Relaxed structures from a DFT study of the Lomer edge dislocation in ZnS (F-43m)

They can include metastable forms and reference structures, such as a clean host or a free molecule. Learned potentials proposed many of the starting structures, and made any amorphous part.

A clean dipole's atoms and cell (140 S and 140 Zn atoms), relaxed in r2SCAN:
280
Lattice="18.9417 -19.17 -1.9064 18.942 19.17 1.905 0 0 7.6228" pbc="T T T"
Zn 19.016 -17.126 0.008
S 17.224 -15.695 0.005
S 20.989 -15.748 0.002
Zn 19.528 -11.66 -0.004
Zn 23.312 -11.685 -0.002
Zn 15.804 -11.556 -0.008
Zn 12.032 -11.418 -0.001
S 21.434 -10.286 -0.002
S 25.273 -10.346 -0.002
S 10.101 -10.171 -0.002
S 13.96 -10.177 -0.001
S 17.702 -10.236 -0.004
Zn 8.188 -6.37 0
Zn 12.015 -6.37 0
Zn 15.764 -6.28 -0.001
Zn 19.445 -6.177 -0.001
Zn 23.241 -6.143 -0.002
Zn 27.107 -6.041 -0.002
Zn 30.979 -6.041 -0.002
S 10.101 -5.113 0
S 6.352 -4.997 -0.001
S 13.851 -4.997 -0.001
S 17.528 -4.81 -0.002
S 21.288 -4.778 -0.002
S 25.112 -4.718 -0.002
S 32.975 -4.718 -0.002
S 29.043 -4.588 -0.002
Zn 8.246 -1.467 -0.001
Zn 11.957 -1.467 -0.001
Zn 5.205 -0.781 -0.001
Zn 14.998 -0.781 -0.001
Zn 1.524 -0.715 -0.001
Zn 18.679 -0.715 -0.002
Zn 22.408 -0.692 -0.002
Zn 35.678 -0.692 -0.002
Zn 26.229 -0.571 -0.002
Zn 31.857 -0.571 -0.002
Zn 27.351 2.511 1.796
Zn 30.735 2.512 1.797
S 18.563 -18.465 1.904
Zn 17.471 -14.359 1.904
Zn 21.235 -14.398 1.904
S 23.211 -13.067 1.904
S 19.399 -12.995 1.904
S 15.74 -12.839 1.905
Zn 10.101 -8.9 1.903
Zn 13.955 -8.902 1.904
Zn 17.709 -8.926 1.902
Zn 21.442 -8.917 1.903
Zn 25.265 -8.925 1.904
Zn 29.043 -8.925 1.904
S 8.173 -7.647 1.902
S 12.029 -7.647 1.902
S 15.831 -7.577 1.902
S 19.552 -7.525 1.902
S 23.337 -7.535 1.902
S 27.152 -7.464 1.906
Zn 10.101 -3.857 1.906
Zn 6.454 -3.722 1.916
Zn 13.749 -3.723 1.916
Zn 17.312 -3.479 1.905
Zn 21.065 -3.429 1.911
Zn 24.953 -3.338 1.908
Zn 33.133 -3.338 1.908
Zn 29.044 -3.162 1.888
S 4.825 -2.109 1.902
S 15.377 -2.109 1.902
S 19.097 -2.043 1.903
S 22.9 -2.022 1.904
S 35.186 -2.023 1.903
S 26.843 -1.923 1.887
S 31.243 -1.923 1.887
Zn 7.819 1.851 1.938
Zn 12.383 1.85 1.938
Zn 3.893 2.023 1.919
Zn 16.31 2.023 1.919
Zn 20.128 2.044 1.914
Zn 23.874 2.09 1.894
Zn 34.213 2.09 1.894
S 10.101 2.948 1.911
S 5.949 3.314 1.9
S 14.253 3.314 1.9
S 18.155 3.422 1.908
S 21.92 3.475 1.911
S 25.442 3.756 1.928
S 32.645 3.756 1.928
S 29.043 4.026 1.895
Zn 8.211 7.349 1.904
Zn 11.992 7.349 1.904
Zn 15.832 7.485 1.904
Zn 19.617 7.51 1.901
Zn 23.341 7.614 1.897
Zn 27.112 7.752 1.904
S 10.101 8.81 1.905
S 13.872 8.824 1.904
S 17.71 8.884 1.903
S 21.442 8.934 1.901
S 25.184 8.993 1.904
Zn 23.381 12.89 1.904
Zn 15.903 13.027 1.904
Zn 19.7 12.993 1.905
S 17.857 14.392 1.904
S 21.616 14.36 1.904
S 8.336 -2.424 1.991
S 11.866 -2.424 1.991
Zn 19.016 -17.126 3.799
S 17.224 -15.695 3.803
S 20.989 -15.749 3.805
Zn 19.527 -11.658 3.812
Zn 23.311 -11.685 3.81
Zn 15.803 -11.553 3.817
Zn 12.031 -11.416 3.811
S 21.434 -10.284 3.81
S 25.272 -10.346 3.81
S 10.101 -10.167 3.813
S 13.959 -10.174 3.811
S 17.702 -10.232 3.812
Zn 8.191 -6.38 3.81
Zn 12.011 -6.38 3.81
Zn 15.769 -6.292 3.81
Zn 19.438 -6.183 3.809
Zn 23.239 -6.15 3.809
Zn 27.113 -6.031 3.81
Zn 30.973 -6.031 3.81
S 10.101 -5.126 3.811
S 6.348 -5.015 3.81
S 13.855 -5.015 3.81
S 17.525 -4.812 3.81
S 21.282 -4.79 3.809
S 25.106 -4.725 3.81
S 32.981 -4.725 3.809
S 29.043 -4.566 3.81
Zn 8.957 -0.896 3.811
Zn 11.246 -0.897 3.811
Zn 5.217 -0.786 3.81
Zn 14.985 -0.786 3.81
Zn 1.444 -0.704 3.81
Zn 18.759 -0.704 3.81
Zn 22.611 -0.668 3.81
Zn 35.475 -0.667 3.809
Zn 26.477 -0.649 3.81
Zn 31.608 -0.649 3.81
S 7.206 0.575 3.811
S 12.996 0.575 3.81
S 3.444 0.68 3.81
S 16.759 0.68 3.81
S 20.581 0.705 3.809
S 24.448 0.771 3.809
S 33.638 0.771 3.809
S 27.975 1.26 3.81
S 30.113 1.262 3.81
Zn 10.101 4.418 3.81
Zn 6.134 4.68 3.81
Zn 14.069 4.68 3.81
Zn 17.909 4.772 3.81
Zn 21.674 4.811 3.81
Zn 25.325 5.069 3.81
Zn 32.761 5.069 3.81
Zn 29.043 5.253 3.811
S 8.19 5.912 3.81
S 12.013 5.912 3.81
S 15.934 6.103 3.81
S 19.746 6.175 3.81
S 23.404 6.331 3.81
S 27.123 6.489 3.811
S 30.963 6.489 3.811
Zn 13.879 10.245 3.811
Zn 21.435 10.244 3.808
Zn 17.703 10.253 3.809
Zn 25.189 10.268 3.809
S 15.807 11.635 3.808
S 19.592 11.645 3.808
S 23.313 11.594 3.807
S 11.993 11.706 3.812
Zn 18.08 15.742 3.817
Zn 21.833 15.691 3.81
S 20.047 17.127 3.808
S 8.336 -2.424 5.63
S 11.866 -2.425 5.631
S 18.687 -18.451 5.715
Zn 17.46 -14.37 5.715
Zn 21.229 -14.405 5.715
S 23.202 -13.066 5.715
S 19.39 -13.003 5.715
S 15.721 -12.862 5.715
Zn 10.101 -8.896 5.718
Zn 13.953 -8.901 5.717
Zn 17.711 -8.92 5.717
Zn 21.443 -8.916 5.716
Zn 25.265 -8.924 5.715
Zn 29.043 -8.925 5.715
S 8.173 -7.645 5.72
S 12.029 -7.645 5.719
S 15.83 -7.576 5.719
S 19.555 -7.522 5.717
S 23.338 -7.534 5.717
S 27.152 -7.463 5.714
Zn 10.101 -3.858 5.716
Zn 6.454 -3.723 5.705
Zn 13.749 -3.723 5.705
Zn 17.312 -3.479 5.714
Zn 21.065 -3.429 5.708
Zn 24.953 -3.338 5.711
Zn 33.133 -3.338 5.711
Zn 29.042 -3.162 5.731
S 4.825 -2.109 5.718
S 15.377 -2.109 5.718
S 19.098 -2.044 5.716
S 22.9 -2.023 5.715
S 35.186 -2.023 5.715
S 26.843 -1.923 5.733
S 31.243 -1.923 5.733
Zn 7.819 1.85 5.683
Zn 12.383 1.851 5.683
Zn 3.893 2.023 5.701
Zn 16.31 2.023 5.701
Zn 20.128 2.044 5.705
Zn 23.873 2.089 5.725
Zn 34.213 2.089 5.725
S 10.101 2.948 5.71
S 5.949 3.314 5.721
S 14.253 3.314 5.721
S 18.155 3.421 5.711
S 21.92 3.474 5.708
S 25.442 3.755 5.692
S 32.645 3.756 5.692
S 29.043 4.025 5.726
Zn 8.21 7.348 5.717
Zn 11.992 7.348 5.717
Zn 15.833 7.485 5.716
Zn 19.618 7.512 5.717
Zn 23.341 7.617 5.722
Zn 27.113 7.754 5.716
S 10.101 8.81 5.716
S 13.873 8.824 5.716
S 17.71 8.886 5.716
S 21.443 8.938 5.718
S 25.185 8.996 5.716
Zn 23.375 12.879 5.715
Zn 15.906 13.02 5.715
Zn 19.706 12.987 5.714
S 17.863 14.38 5.715
S 21.619 14.358 5.715
Zn 27.351 2.51 5.823
Zn 30.735 2.511 5.824
S 7.326 0.575 7.622
S 12.877 0.575 7.622
S 3.49 0.705 7.622
S 16.712 0.705 7.621
S 20.458 0.719 7.621
S 24.146 0.76 7.621
S 33.941 0.76 7.621
S 27.529 1.208 7.622
S 30.557 1.209 7.622
Zn 10.101 4.408 7.622
Zn 6.129 4.689 7.622
Zn 14.074 4.689 7.622
Zn 17.916 4.765 7.621
Zn 21.684 4.8 7.621
Zn 25.343 5.021 7.621
Zn 32.744 5.022 7.621
Zn 29.043 5.28 7.622
S 8.19 5.91 7.622
S 12.012 5.91 7.622
S 15.942 6.104 7.621
S 19.754 6.167 7.62
S 23.424 6.308 7.62
S 27.111 6.487 7.621
S 30.975 6.487 7.621
Zn 13.879 10.246 7.621
Zn 21.433 10.25 7.623
Zn 17.701 10.254 7.622
Zn 25.191 10.269 7.623
S 15.806 11.636 7.623
S 19.59 11.648 7.622
S 23.314 11.595 7.624
S 11.993 11.707 7.62
Zn 18.08 15.741 7.614
Zn 21.833 15.691 7.62
S 20.047 17.127 7.622

A clean dipole's atoms and cell (140 S and 140 Zn atoms), relaxed in r2SCAN:
280
Lattice="19.6376 -19.0694 -1.8658 18.4582 19.0694 1.933 0 0 7.6228" pbc="T T T"
Zn 11.972 -2.682 -0.181
Zn 8.937 -2.244 -0.179
Zn 19.539 -18.402 0.044
S 17.695 -17.022 0.043
S 21.466 -17.012 0.046
Zn 16.114 -12.989 0.035
Zn 19.935 -12.949 0.037
Zn 23.721 -12.904 0.047
S 14.239 -11.642 0.031
S 18.027 -11.64 0.029
S 21.834 -11.533 0.041
Zn 8.467 -7.691 0.033
Zn 12.312 -7.738 0.044
Zn 19.89 -7.549 0.035
Zn 23.729 -7.301 0.043
S 17.925 -6.293 0.033
S 21.7 -6.078 0.031
Zn 15.481 -2.402 0.032
Zn 5.292 -2.064 -0.003
Zn 19.002 -2.13 0.029
Zn 22.79 -2.005 -0.001
S 3.45 -0.67 0.003
S 7.25 -0.705 -0.028
S 17.017 -0.726 0.016
S 20.661 -0.595 0.026
S 25.648 -11.514 0.051
Zn 16.129 -7.737 0.062
Zn 27.563 -7.299 0.06
S 10.393 -6.46 0.068
S 14.212 -6.457 0.095
S 6.692 -6.221 0.062
S 29.535 -5.955 0.074
S 25.632 -5.828 0.05
Zn 35.804 -2.057 0.069
Zn 31.983 -2.017 0.074
S 13.549 -1.094 0.065
S 33.953 -0.677 0.071
S 30.189 -0.573 0.081
Zn 27.916 -1.319 0.169
Zn 27.179 1.053 1.349
Zn 17.877 -15.675 1.949
S 16.019 -14.309 1.947
S 19.8 -14.295 1.948
Zn 14.257 -10.35 1.936
Zn 18.096 -10.33 1.941
Zn 21.896 -10.162 1.947
S 16.172 -9.057 1.938
S 12.365 -9.032 1.933
S 19.939 -8.896 1.938
Zn 10.319 -5.127 1.929
Zn 14.007 -5.076 1.937
Zn 17.748 -4.984 1.939
Zn 6.857 -4.808 1.917
Zn 21.507 -4.713 1.935
Zn 29.597 -4.533 1.948
S 12.11 -3.729 1.936
S 15.811 -3.678 1.934
S 19.459 -3.454 1.935
S 5.046 -3.394 1.915
S 8.758 -3.422 1.918
S 23.329 -3.251 1.927
S 27.656 -3.031 1.935
S 10.579 0.086 1.926
Zn 12.88 0.169 1.933
Zn 7.421 0.576 1.919
Zn 16.467 0.555 1.935
Zn 3.679 0.674 1.914
Zn 20.143 0.699 1.932
Zn 23.65 0.985 1.922
S 9.48 1.876 1.925
S 14.358 1.907 1.932
S 5.63 2.042 1.917
S 18.151 2.106 1.933
S 21.745 2.327 1.912
S 25.415 2.45 1.872
Zn 11.78 5.953 1.929
Zn 7.897 6.126 1.921
Zn 15.636 6.078 1.931
Zn 19.432 6.249 1.913
Zn 27.018 6.285 1.949
S 9.869 7.443 1.928
S 13.663 7.411 1.933
S 17.486 7.531 1.926
S 21.316 7.6 1.933
S 25.105 7.582 1.941
Zn 15.673 11.579 1.934
Zn 19.495 11.594 1.933
Zn 11.808 11.658 1.935
S 17.612 12.945 1.935
S 13.79 12.968 1.936
S 21.409 12.957 1.942
Zn 19.966 17.02 1.936
S 18.11 18.392 1.936
Zn 21.671 -15.659 1.952
S 23.607 -14.276 1.951
Zn 25.676 -10.119 1.962
S 23.775 -8.708 1.951
S 27.593 -8.716 1.97
Zn 25.504 -4.411 1.958
S 31.694 -3.353 1.983
Zn 30.545 0.738 1.963
Zn 34.241 0.664 1.975
S 32.443 2.086 1.984
S 28.9 2.32 2.002
Zn 30.772 6.137 1.976
Zn 23.219 6.275 1.954
S 28.937 7.538 1.954
Zn 23.235 11.548 1.961
Zn 8.467 -7.692 3.815
Zn 12.312 -7.741 3.824
Zn 16.126 -7.741 3.818
Zn 19.886 -7.553 3.842
S 10.393 -6.463 3.788
S 14.212 -6.459 3.778
S 17.922 -6.297 3.842
S 6.692 -6.222 3.771
S 21.697 -6.083 3.835
Zn 15.496 -2.4 3.837
Zn 5.29 -2.064 3.833
Zn 19.037 -2.126 3.842
Zn 22.854 -1.876 3.829
S 13.561 -1.095 3.798
S 3.447 -0.671 3.823
S 17.038 -0.729 3.85
S 20.699 -0.583 3.842
S 24.311 -0.182 3.787
Zn 5.849 3.405 3.83
Zn 17.782 3.426 3.837
Zn 21.462 3.646 3.783
Zn 25.296 3.642 3.845
S 11.827 4.509 3.827
S 7.847 4.71 3.806
S 15.758 4.708 3.845
S 19.538 4.94 3.82
S 23.356 4.954 3.837
Zn 13.659 8.817 3.84
Zn 25.047 8.849 3.849
Zn 9.852 8.862 3.837
Zn 17.497 8.878 3.834
Zn 21.281 8.909 3.836
S 15.578 10.212 3.838
S 23.188 10.218 3.844
S 11.764 10.266 3.847
S 19.399 10.255 3.838
Zn 13.94 14.328 3.844
Zn 17.79 14.296 3.841
Zn 21.584 14.302 3.844
S 15.919 15.665 3.841
S 19.729 15.675 3.843
Zn 19.533 -18.399 3.853
S 17.679 -17.027 3.851
S 21.471 -17.015 3.855
Zn 16.12 -12.985 3.854
Zn 19.938 -12.948 3.856
Zn 23.724 -12.907 3.859
S 14.253 -11.627 3.853
S 18.032 -11.637 3.856
S 21.838 -11.534 3.853
S 25.659 -11.531 3.863
Zn 23.729 -7.3 3.855
Zn 27.577 -7.281 3.871
S 29.524 -5.905 3.892
S 25.634 -5.824 3.864
Zn 28.327 -2.065 3.906
Zn 35.792 -2.059 3.882
Zn 31.963 -1.999 3.887
S 7.248 -0.704 3.866
S 33.936 -0.677 3.882
S 30.108 -0.581 3.892
Zn 13.925 3.223 3.854
Zn 9.757 3.274 3.938
Zn 32.557 3.425 3.891
S 30.745 4.84 3.887
S 27.091 5.033 3.868
Zn 28.89 8.802 3.864
S 26.973 10.088 3.856
Zn 8.936 -2.242 4.015
Zn 28.831 3.526 4.013
Zn 11.974 -2.676 4.051
Zn 23.483 1.088 5.523
S 12.359 -8.991 5.747
Zn 10.328 -5.283 5.738
Zn 14.245 -5.319 5.747
Zn 6.67 -5.006 5.728
Zn 17.778 -4.98 5.747
Zn 21.515 -4.727 5.739
S 12.303 -4.156 5.745
S 8.597 -3.787 5.729
S 15.835 -3.684 5.746
S 19.483 -3.452 5.747
S 5.006 -3.423 5.726
S 23.335 -3.271 5.715
S 10.625 -1.298 5.733
Zn 12.778 -0.078 5.741
Zn 16.359 0.569 5.741
Zn 3.704 0.688 5.724
Zn 7.61 0.741 5.731
Zn 20.075 0.687 5.748
S 14.174 1.824 5.742
S 9.618 1.895 5.736
S 5.658 2.044 5.728
S 18.071 2.096 5.743
S 21.612 2.376 5.694
Zn 11.79 5.943 5.741
Zn 7.905 6.09 5.733
Zn 15.65 6.091 5.743
Zn 19.443 6.238 5.74
Zn 23.214 6.276 5.719
S 9.87 7.428 5.739
S 13.668 7.408 5.744
S 17.5 7.533 5.742
S 21.316 7.603 5.741
Zn 23.235 11.546 5.729
Zn 15.672 11.578 5.744
Zn 19.495 11.592 5.745
Zn 11.79 11.683 5.749
S 17.612 12.944 5.745
S 13.789 12.968 5.747
S 21.409 12.955 5.745
Zn 19.961 17.02 5.75
S 18.101 18.39 5.748
Zn 17.88 -15.68 5.756
Zn 21.674 -15.663 5.76
S 16.02 -14.319 5.755
S 19.803 -14.302 5.757
S 23.608 -14.277 5.766
Zn 14.246 -10.328 5.757
Zn 18.066 -10.299 5.755
Zn 21.889 -10.16 5.758
Zn 25.674 -10.118 5.764
S 16.144 -9.004 5.753
S 19.932 -8.891 5.752
S 23.77 -8.708 5.759
S 27.591 -8.716 5.772
Zn 29.586 -4.52 5.836
Zn 25.517 -4.401 5.767
S 31.689 -3.351 5.79
Zn 34.205 0.67 5.789
Zn 30.413 0.812 5.824
S 32.39 2.075 5.783
S 28.623 2.164 5.818
S 25.366 2.4 5.79
Zn 30.792 6.159 5.779
Zn 27.013 6.301 5.773
S 28.942 7.542 5.776
S 25.099 7.588 5.761
S 27.639 -2.989 5.887
Zn 26.154 0.443 6.862
S 23.972 -0.1 7.498
Zn 9.757 3.273 7.535
Zn 13.923 3.221 7.63
Zn 5.85 3.405 7.627
Zn 17.775 3.424 7.649
Zn 21.474 3.61 7.637
Zn 28.871 3.553 7.608
Zn 25.175 3.764 7.613
S 15.754 4.707 7.642
S 19.542 4.919 7.642
S 23.275 5.029 7.647
Zn 13.663 8.816 7.648
Zn 9.852 8.862 7.642
Zn 17.505 8.884 7.647
Zn 21.316 8.916 7.65
S 15.583 10.213 7.65
S 11.767 10.264 7.647
Zn 32.558 3.411 7.685
S 11.826 4.508 7.654
S 7.847 4.709 7.66
S 30.769 4.855 7.681
S 27.082 5.026 7.668
Zn 28.892 8.824 7.677
Zn 25.054 8.868 7.664
S 26.978 10.124 7.669
S 19.415 10.251 7.651
S 23.209 10.259 7.657
Zn 13.933 14.326 7.652
Zn 17.775 14.293 7.651
Zn 21.544 14.29 7.655
S 15.909 15.665 7.653
S 19.706 15.675 7.654

A clean dipole's atoms and cell (140 S and 140 Zn atoms), relaxed in r2SCAN:
280
Lattice="19.6269 -19.1154 -2.0927 18.4296 19.1154 1.8385 0 0 7.6228" pbc="T T T"
S 29.518 -6.021 -0.281
Zn 35.731 -2.058 -0.253
Zn 31.892 -2.025 -0.273
S 33.87 -0.683 -0.254
Zn 19.497 -18.448 -0.182
S 17.648 -17.072 -0.175
S 21.432 -17.062 -0.182
Zn 16.104 -13.014 -0.165
Zn 19.915 -12.995 -0.175
Zn 23.695 -12.951 -0.191
S 18.021 -11.668 -0.164
S 21.811 -11.575 -0.175
S 25.621 -11.559 -0.211
Zn 27.547 -7.358 -0.24
Zn 23.707 -7.35 -0.177
S 25.611 -5.886 -0.2
S 14.26 -11.627 -0.143
Zn 16.148 -7.768 -0.133
Zn 12.304 -7.749 -0.099
Zn 19.882 -7.572 -0.138
S 10.39 -6.468 -0.054
S 14.229 -6.495 -0.118
S 17.926 -6.299 -0.124
S 21.693 -6.098 -0.121
Zn 15.479 -2.405 -0.092
Zn 8.944 -2.196 -0.129
Zn 18.975 -2.14 -0.111
Zn 22.683 -1.97 -0.087
S 17.012 -0.726 -0.112
S 20.626 -0.592 -0.099
Zn 8.456 -7.689 -0.045
Zn 5.273 -2.059 -0.015
S 13.563 -1.097 -0.028
S 3.426 -0.669 -0.006
S 7.216 -0.691 -0.037
S 24.014 -0.154 -0.028
S 6.696 -6.203 0.054
S 27.607 -3.047 1.455
Zn 29.531 -4.562 1.564
S 12.158 -3.845 1.613
S 31.627 -3.362 1.636
Zn 30.349 0.837 1.622
S 28.608 2.22 1.646
Zn 17.845 -15.72 1.729
Zn 21.641 -15.708 1.723
S 15.997 -14.341 1.739
S 19.773 -14.341 1.732
S 23.575 -14.319 1.715
Zn 21.871 -10.209 1.734
Zn 25.652 -10.172 1.702
S 23.749 -8.759 1.722
S 27.57 -8.776 1.669
Zn 14.075 -5.148 1.723
Zn 25.548 -4.409 1.688
Zn 34.147 0.669 1.652
S 32.342 2.082 1.664
Zn 30.765 6.215 1.715
Zn 18.086 -10.36 1.75
Zn 14.257 -10.35 1.772
S 16.178 -9.063 1.76
S 12.366 -9.028 1.796
S 19.928 -8.919 1.762
Zn 10.292 -5.142 1.815
Zn 17.755 -4.992 1.787
Zn 21.512 -4.721 1.786
S 15.818 -3.68 1.809
S 19.461 -3.455 1.792
S 23.317 -3.24 1.812
Zn 12.866 0.18 1.817
Zn 16.467 0.562 1.807
Zn 20.152 0.708 1.817
S 14.36 1.904 1.824
S 18.159 2.107 1.82
Zn 11.774 5.952 1.84
Zn 15.627 6.078 1.824
Zn 19.415 6.272 1.833
Zn 26.98 6.354 1.794
S 9.86 7.438 1.846
S 13.656 7.411 1.827
S 17.464 7.547 1.831
S 25.061 7.644 1.807
S 28.913 7.597 1.75
S 21.269 7.66 1.841
Zn 15.649 11.606 1.835
Zn 19.462 11.644 1.841
Zn 11.803 11.651 1.828
S 13.762 12.994 1.831
S 17.576 12.99 1.839
S 21.376 13.008 1.841
Zn 19.915 17.067 1.838
S 18.052 18.436 1.842
Zn 6.885 -4.777 1.913
S 5.051 -3.389 1.903
Zn 7.403 0.581 1.907
Zn 3.659 0.673 1.905
S 9.463 1.891 1.87
S 5.61 2.046 1.902
S 21.786 2.293 1.874
S 25.497 2.504 1.91
Zn 7.881 6.13 1.87
Zn 23.172 6.339 1.862
Zn 23.21 11.609 1.86
S 8.8 -3.389 1.954
S 10.575 0.113 1.981
Zn 23.822 1.092 1.985
Zn 28.305 -2.12 3.417
Zn 28.769 3.584 3.449
S 29.511 -5.985 3.495
Zn 31.899 -1.999 3.54
S 30.038 -0.581 3.54
Zn 19.514 -18.449 3.628
S 17.667 -17.069 3.635
S 21.448 -17.063 3.627
Zn 19.914 -12.996 3.642
Zn 23.696 -12.954 3.623
S 21.812 -11.576 3.641
S 25.632 -11.577 3.606
Zn 16.134 -7.754 3.643
Zn 23.703 -7.351 3.619
Zn 27.558 -7.343 3.566
S 14.219 -6.471 3.605
S 25.605 -5.885 3.57
Zn 35.735 -2.061 3.556
S 33.875 -0.68 3.559
Zn 32.497 3.444 3.556
S 30.707 4.884 3.592
Zn 16.098 -13.018 3.651
S 18.017 -11.673 3.658
S 14.242 -11.646 3.671
Zn 8.456 -7.689 3.742
Zn 12.304 -7.738 3.686
Zn 19.88 -7.575 3.668
S 10.386 -6.458 3.683
S 17.925 -6.303 3.687
S 21.69 -6.099 3.677
Zn 12.227 -2.897 3.661
Zn 15.495 -2.384 3.711
Zn 19.041 -2.126 3.701
Zn 22.829 -1.919 3.744
S 13.518 -1.094 3.703
S 17.037 -0.723 3.723
S 20.719 -0.589 3.724
Zn 17.772 3.435 3.724
Zn 21.462 3.658 3.715
Zn 25.19 3.767 3.732
S 11.816 4.51 3.738
S 15.745 4.706 3.739
S 19.525 4.947 3.736
S 27.05 5.104 3.705
Zn 13.658 8.814 3.735
Zn 17.479 8.9 3.74
Zn 25.01 8.9 3.721
Zn 28.857 8.854 3.662
S 26.939 10.14 3.688
S 15.559 10.232 3.739
S 11.76 10.251 3.734
S 19.364 10.3 3.744
S 23.154 10.275 3.741
Zn 17.75 14.344 3.744
Zn 13.894 14.363 3.736
Zn 21.555 14.356 3.742
S 15.871 15.706 3.743
S 19.691 15.721 3.744
S 6.694 -6.204 3.757
Zn 5.298 -2.058 3.822
S 3.442 -0.673 3.813
Zn 13.91 3.221 3.752
Zn 5.83 3.41 3.81
S 7.821 4.724 3.759
S 23.267 5.06 3.771
Zn 9.844 8.852 3.756
Zn 21.251 8.959 3.751
S 7.26 -0.707 3.851
Zn 9.73 3.292 3.863
S 24.334 -0.233 3.987
Zn 9.011 -2.187 4.096
Zn 29.614 -4.65 5.438
S 31.644 -3.373 5.44
S 27.661 -3.205 5.366
Zn 17.854 -15.724 5.544
Zn 21.648 -15.712 5.533
S 19.78 -14.347 5.545
S 23.582 -14.323 5.53
Zn 21.868 -10.202 5.545
Zn 25.647 -10.164 5.503
S 27.569 -8.768 5.473
S 23.748 -8.747 5.531
Zn 25.481 -4.536 5.493
S 12.284 -4.14 5.523
Zn 34.178 0.665 5.468
Zn 30.472 0.778 5.462
S 32.391 2.099 5.464
S 28.903 2.441 5.507
Zn 30.739 6.185 5.499
S 16.006 -14.348 5.554
Zn 14.243 -10.339 5.57
Zn 18.065 -10.336 5.558
S 12.361 -8.994 5.601
S 16.155 -9.03 5.563
S 19.924 -8.913 5.574
Zn 10.298 -5.268 5.63
Zn 14.232 -5.312 5.564
Zn 17.771 -4.987 5.592
Zn 21.502 -4.753 5.593
S 15.828 -3.682 5.612
S 19.479 -3.457 5.605
S 23.33 -3.289 5.629
Zn 16.338 0.575 5.623
Zn 20.069 0.698 5.621
S 14.147 1.8 5.628
S 18.063 2.095 5.626
Zn 15.644 6.095 5.638
Zn 26.988 6.35 5.615
S 13.661 7.408 5.643
S 17.486 7.546 5.648
S 25.067 7.639 5.631
S 28.914 7.596 5.571
Zn 15.647 11.606 5.642
Zn 19.46 11.642 5.648
Zn 23.206 11.608 5.623
Zn 11.788 11.67 5.624
S 13.761 12.994 5.638
S 17.574 12.99 5.647
S 21.373 13.008 5.642
Zn 6.674 -4.989 5.718
S 4.998 -3.417 5.713
Zn 12.705 -0.094 5.664
Zn 3.691 0.686 5.714
Zn 7.592 0.744 5.709
Zn 23.492 1.175 5.704
S 9.592 1.918 5.663
S 5.641 2.048 5.709
S 21.599 2.398 5.658
S 25.318 2.567 5.744
Zn 11.784 5.942 5.652
Zn 7.891 6.091 5.689
Zn 19.436 6.254 5.657
Zn 23.174 6.34 5.669
S 9.861 7.423 5.662
S 21.274 7.662 5.663
Zn 19.923 17.068 5.65
S 18.057 18.434 5.654
S 8.593 -3.762 5.761
S 10.56 -1.236 5.84
Zn 25.632 -0.617 6.015
Zn 27.158 1.205 6.032
Zn 27.921 -1.367 6.903
Zn 11.945 -2.632 7.205
S 30.086 -0.561 7.333
Zn 32.509 3.43 7.391
S 30.765 4.926 7.428
Zn 13.919 3.213 7.517
Zn 9.75 3.278 7.467
Zn 17.777 3.43 7.537
Zn 28.858 3.655 7.543
S 15.75 4.702 7.532
S 27.049 5.095 7.513
Zn 13.655 8.822 7.544
Zn 25.016 8.923 7.528
Zn 28.86 8.872 7.473
S 15.56 10.237 7.549
S 26.945 10.173 7.498
S 11.757 10.264 7.536
Zn 13.905 14.357 7.545
Zn 5.836 3.403 7.608
Zn 21.48 3.632 7.621
S 11.825 4.506 7.565
S 7.835 4.709 7.615
S 19.537 4.93 7.566
S 23.256 5.068 7.578
Zn 9.845 8.859 7.561
Zn 17.484 8.907 7.551
Zn 21.278 8.983 7.563
S 19.373 10.305 7.557
S 23.176 10.321 7.552
Zn 17.737 14.339 7.554
Zn 21.508 14.342 7.553
S 15.868 15.708 7.555
S 19.665 15.723 7.555
Zn 25.168 3.786 7.722
